Relaxed structures from a DFT study of HBr adsorbed on Mo(110) precovered with 6.2 Br per nm²

They can include metastable forms and reference structures, such as a clean host or a free molecule. Learned potentials proposed many of the starting structures, and made any amorphous part.

A slab (Br8HMo64), relaxed in rev-vdW-DF2 with the first 32 atoms held:
73
Lattice="10.9074 0 0 -3.6358 10.2836 0 0 0 25" pbc="T T F"
Mo 0 0 6
Mo 2.727 0 6
Mo 5.454 0 6
Mo 8.181 0 6
Mo -0.909 2.571 6
Mo 1.818 2.571 6
Mo 4.545 2.571 6
Mo 7.272 2.571 6
Mo -1.818 5.142 6
Mo 0.909 5.142 6
Mo 3.636 5.142 6
Mo 6.363 5.142 6
Mo -2.727 7.713 6
Mo 0 7.713 6
Mo 2.727 7.713 6
Mo 5.454 7.713 6
Mo 0.909 1.285 8.226
Mo 3.636 1.285 8.226
Mo 6.363 1.285 8.226
Mo 9.089 1.285 8.226
Mo 0 3.856 8.226
Mo 2.727 3.856 8.226
Mo 5.454 3.856 8.226
Mo 8.181 3.856 8.226
Mo -0.909 6.427 8.226
Mo 1.818 6.427 8.226
Mo 4.545 6.427 8.226
Mo 7.272 6.427 8.226
Mo -1.818 8.998 8.226
Mo 0.909 8.998 8.226
Mo 3.636 8.998 8.226
Mo 6.363 8.998 8.226
Mo 8.161 0.015 10.418
Mo 6.378 5.133 10.444
Mo 0.892 5.156 10.449
Mo 2.733 7.718 10.449
Mo -0.897 10.269 10.449
Mo 5.447 0.012 10.468
Mo 1.822 2.57 10.48
Mo 4.55 2.57 10.495
Mo 7.259 2.575 10.471
Mo 9.994 2.565 10.457
Mo -1.815 5.138 10.466
Mo 3.639 5.137 10.481
Mo -0.001 7.718 10.473
Mo 5.463 7.705 10.469
Mo 8.17 7.712 10.459
Mo -3.625 10.273 10.474
Mo -0.938 6.451 12.544
Mo 6.275 9.061 12.542
Mo 6.439 1.229 12.634
Mo 0.971 1.255 12.576
Mo 9.107 1.318 12.638
Mo 2.657 3.902 12.571
Mo 8.186 3.855 12.566
Mo 4.6 6.375 12.573
Mo 0.939 8.987 12.561
Mo 3.609 8.964 12.63
Mo 3.616 1.283 12.73
Mo -0.005 3.85 12.735
Mo 5.459 3.88 12.733
Mo 1.828 6.437 12.735
Mo 7.274 6.438 12.694
Mo -1.816 9.011 12.738
Br -0.273 1.974 14.781
Br 3.77 3.116 14.775
Br 0.169 5.673 14.776
Br 3.511 7.335 14.778
Br 7.385 8.241 14.752
Br -0.17 9.703 14.803
Br 7.183 4.535 14.903
Br 6.784 0.999 15.368
H 7.003 2.454 15.622

A slab (Br8HMo64), relaxed in rev-vdW-DF2 with the first 32 atoms held:
73
Lattice="10.9074 0 0 -3.6358 10.2836 0 0 0 25" pbc="T T F"
Mo 0 0 6
Mo 2.727 0 6
Mo 5.454 0 6
Mo 8.181 0 6
Mo -0.909 2.571 6
Mo 1.818 2.571 6
Mo 4.545 2.571 6
Mo 7.272 2.571 6
Mo -1.818 5.142 6
Mo 0.909 5.142 6
Mo 3.636 5.142 6
Mo 6.363 5.142 6
Mo -2.727 7.713 6
Mo 0 7.713 6
Mo 2.727 7.713 6
Mo 5.454 7.713 6
Mo 0.909 1.285 8.226
Mo 3.636 1.285 8.226
Mo 6.363 1.285 8.226
Mo 9.089 1.285 8.226
Mo 0 3.856 8.226
Mo 2.727 3.856 8.226
Mo 5.454 3.856 8.226
Mo 8.181 3.856 8.226
Mo -0.909 6.427 8.226
Mo 1.818 6.427 8.226
Mo 4.545 6.427 8.226
Mo 7.272 6.427 8.226
Mo -1.818 8.998 8.226
Mo 0.909 8.998 8.226
Mo 3.636 8.998 8.226
Mo 6.363 8.998 8.226
Mo 1.844 2.563 10.423
Mo 7.256 2.583 10.423
Mo -0.023 7.723 10.44
Mo 5.471 7.703 10.447
Mo -0.91 10.264 10.432
Mo 0.004 0.009 10.456
Mo 5.456 0.004 10.472
Mo 8.185 0.004 10.491
Mo -0.908 2.572 10.486
Mo 4.545 2.574 10.46
Mo 0.909 5.138 10.487
Mo 3.633 5.135 10.498
Mo 6.359 5.148 10.457
Mo 9.087 5.134 10.457
Mo 2.727 7.715 10.471
Mo 8.176 7.709 10.469
Mo 3.56 1.322 12.549
Mo 0.927 1.255 12.647
Mo 8.984 1.343 12.586
Mo 0.127 3.796 12.573
Mo 5.55 3.774 12.586
Mo 7.285 6.409 12.566
Mo 1.753 6.506 12.557
Mo 3.698 8.935 12.58
Mo -1.823 9.009 12.551
Mo 6.379 1.242 12.706
Mo 8.157 3.886 12.674
Mo -0.927 6.425 12.728
Mo 4.532 6.447 12.737
Mo 0.917 9.011 12.728
Mo 6.364 8.998 12.732
Mo 2.727 3.886 12.765
Br 10.318 0.591 14.735
Br 4.248 2.671 14.711
Br -1.145 4.579 14.722
Br 2.795 5.773 14.793
Br 6.214 7.192 14.794
Br -0.758 8.237 14.788
Br 2.586 9.776 14.778
H 7.504 2.468 15.234
Br 7.422 2.535 16.704

A slab (Br8HMo64), relaxed in rev-vdW-DF2 with the first 32 atoms held:
73
Lattice="10.9074 0 0 -3.6358 10.2836 0 0 0 25" pbc="T T F"
Mo 0 0 6
Mo 2.727 0 6
Mo 5.454 0 6
Mo 8.181 0 6
Mo -0.909 2.571 6
Mo 1.818 2.571 6
Mo 4.545 2.571 6
Mo 7.272 2.571 6
Mo -1.818 5.142 6
Mo 0.909 5.142 6
Mo 3.636 5.142 6
Mo 6.363 5.142 6
Mo -2.727 7.713 6
Mo 0 7.713 6
Mo 2.727 7.713 6
Mo 5.454 7.713 6
Mo 0.909 1.285 8.226
Mo 3.636 1.285 8.226
Mo 6.363 1.285 8.226
Mo 9.089 1.285 8.226
Mo 0 3.856 8.226
Mo 2.727 3.856 8.226
Mo 5.454 3.856 8.226
Mo 8.181 3.856 8.226
Mo -0.909 6.427 8.226
Mo 1.818 6.427 8.226
Mo 4.545 6.427 8.226
Mo 7.272 6.427 8.226
Mo -1.818 8.998 8.226
Mo 0.909 8.998 8.226
Mo 3.636 8.998 8.226
Mo 6.363 8.998 8.226
Mo 8.163 0.009 10.448
Mo 6.378 5.129 10.423
Mo 0.883 5.15 10.423
Mo 0.001 7.732 10.432
Mo -0.886 10.273 10.44
Mo 5.458 0.003 10.469
Mo -0.906 2.578 10.498
Mo 1.818 2.574 10.487
Mo 4.547 2.579 10.457
Mo 7.275 2.564 10.457
Mo -1.818 5.139 10.46
Mo 3.635 5.141 10.486
Mo 2.723 7.704 10.456
Mo 5.449 7.709 10.491
Mo 8.179 7.709 10.471
Mo -3.636 10.282 10.471
Mo -0.833 6.391 12.55
Mo 0.974 1.206 12.556
Mo 6.349 1.304 12.567
Mo 2.6 3.916 12.572
Mo 8.084 3.939 12.588
Mo 4.649 6.37 12.585
Mo 1.8 6.458 12.647
Mo 0.914 8.987 12.551
Mo 6.301 9.061 12.58
Mo 3.654 1.288 12.728
Mo 9.103 1.266 12.737
Mo 5.478 3.826 12.674
Mo 7.255 6.471 12.704
Mo -1.826 8.985 12.729
Mo 3.634 8.998 12.732
Mo 0 3.827 12.765
Br 3.871 3.134 14.722
Br -1.516 5.04 14.711
Br 3.318 7.121 14.735
Br 7.42 0.52 14.794
Br -0.068 1.938 14.793
Br 7.413 8.218 14.777
Br -0.152 9.76 14.788
H 6.135 5.233 15.238
Br 6.219 5.166 16.708

A slab (Br8HMo64), relaxed in rev-vdW-DF2 with the first 32 atoms held:
73
Lattice="10.9074 0 0 -3.6358 10.2836 0 0 0 25" pbc="T T F"
Mo 0 0 6
Mo 2.727 0 6
Mo 5.454 0 6
Mo 8.181 0 6
Mo -0.909 2.571 6
Mo 1.818 2.571 6
Mo 4.545 2.571 6
Mo 7.272 2.571 6
Mo -1.818 5.142 6
Mo 0.909 5.142 6
Mo 3.636 5.142 6
Mo 6.363 5.142 6
Mo -2.727 7.713 6
Mo 0 7.713 6
Mo 2.727 7.713 6
Mo 5.454 7.713 6
Mo 0.909 1.285 8.226
Mo 3.636 1.285 8.226
Mo 6.363 1.285 8.226
Mo 9.089 1.285 8.226
Mo 0 3.856 8.226
Mo 2.727 3.856 8.226
Mo 5.454 3.856 8.226
Mo 8.181 3.856 8.226
Mo -0.909 6.427 8.226
Mo 1.818 6.427 8.226
Mo 4.545 6.427 8.226
Mo 7.272 6.427 8.226
Mo -1.818 8.998 8.226
Mo 0.909 8.998 8.226
Mo 3.636 8.998 8.226
Mo 6.363 8.998 8.226
Mo 5.441 0.011 10.449
Mo 1.811 2.57 10.447
Mo 9.075 5.15 10.449
Mo 5.452 7.72 10.447
Mo -3.618 10.271 10.421
Mo 8.169 0.01 10.473
Mo 4.545 2.567 10.473
Mo 7.283 2.563 10.454
Mo 9.985 2.579 10.473
Mo 0.907 5.146 10.479
Mo 3.653 5.13 10.451
Mo 6.366 5.142 10.473
Mo -2.713 7.712 10.472
Mo 0 7.713 10.487
Mo 2.722 7.713 10.479
Mo -0.904 10.271 10.472
Mo 9.174 1.226 12.54
Mo 5.492 3.83 12.542
Mo 0.94 1.322 12.641
Mo 3.599 1.302 12.557
Mo -0.048 3.904 12.574
Mo 1.877 6.386 12.571
Mo 7.244 6.456 12.557
Mo -1.889 9.049 12.626
Mo 3.575 9.027 12.574
Mo 6.339 8.957 12.641
Mo 6.364 1.27 12.736
Mo 2.717 3.846 12.736
Mo 8.195 3.861 12.736
Mo -0.907 6.407 12.73
Mo 4.551 6.44 12.736
Mo 0.929 9.004 12.73
Br 4.701 0.582 14.803
Br 8.058 2.015 14.755
Br 1.041 2.967 14.784
Br 4.382 4.614 14.77
Br 8.29 5.658 14.803
Br 0.769 7.169 14.799
Br 4.822 8.313 14.784
Br -2.306 9.343 15.35
H -1.245 8.595 16.044

A slab (Br7Mo64), relaxed in rev-vdW-DF2 with the first 32 atoms held:
71
Lattice="10.9074 0 0 -3.6358 10.2836 0 0 0 25" pbc="T T F"
Mo 0 0 6
Mo 2.727 0 6
Mo 5.454 0 6
Mo 8.181 0 6
Mo -0.909 2.571 6
Mo 1.818 2.571 6
Mo 4.545 2.571 6
Mo 7.272 2.571 6
Mo -1.818 5.142 6
Mo 0.909 5.142 6
Mo 3.636 5.142 6
Mo 6.363 5.142 6
Mo -2.727 7.713 6
Mo 0 7.713 6
Mo 2.727 7.713 6
Mo 5.454 7.713 6
Mo 0.909 1.285 8.226
Mo 3.636 1.285 8.226
Mo 6.363 1.285 8.226
Mo 9.089 1.285 8.226
Mo 0 3.856 8.226
Mo 2.727 3.856 8.226
Mo 5.454 3.856 8.226
Mo 8.181 3.856 8.226
Mo -0.909 6.427 8.226
Mo 1.818 6.427 8.226
Mo 4.545 6.427 8.226
Mo 7.272 6.427 8.226
Mo -1.818 8.998 8.226
Mo 0.909 8.998 8.226
Mo 3.636 8.998 8.226
Mo 6.363 8.998 8.226
Mo 8.166 0.01 10.408
Mo 5.45 0.015 10.471
Mo -0.905 2.561 10.45
Mo 1.82 2.57 10.482
Mo 4.531 2.58 10.471
Mo 7.256 2.57 10.471
Mo 3.638 5.139 10.482
Mo 6.379 5.131 10.452
Mo 9.088 5.139 10.475
Mo 0.894 5.153 10.45
Mo 0.002 7.716 10.474
Mo 2.738 7.713 10.45
Mo 5.463 7.706 10.48
Mo 8.168 7.721 10.454
Mo -3.626 10.277 10.481
Mo -0.894 10.272 10.451
Mo -0.95 6.457 12.545
Mo 6.272 9.062 12.541
Mo 6.435 1.235 12.561
Mo 0.974 1.256 12.572
Mo 8.203 3.822 12.561
Mo 2.667 3.898 12.57
Mo 4.594 6.376 12.57
Mo 0.95 8.989 12.562
Mo 3.63 1.289 12.742
Mo 9.082 1.323 12.658
Mo -0.003 3.846 12.738
Mo 5.449 3.86 12.742
Mo 1.826 6.436 12.737
Mo 7.266 6.422 12.738
Mo -1.814 9.004 12.738
Mo 3.598 8.993 12.659
Br -0.301 1.963 14.773
Br 3.78 3.111 14.783
Br 7.144 4.596 14.802
Br 0.17 5.665 14.767
Br 3.506 7.342 14.773
Br 7.396 8.268 14.752
Br -0.135 9.726 14.803
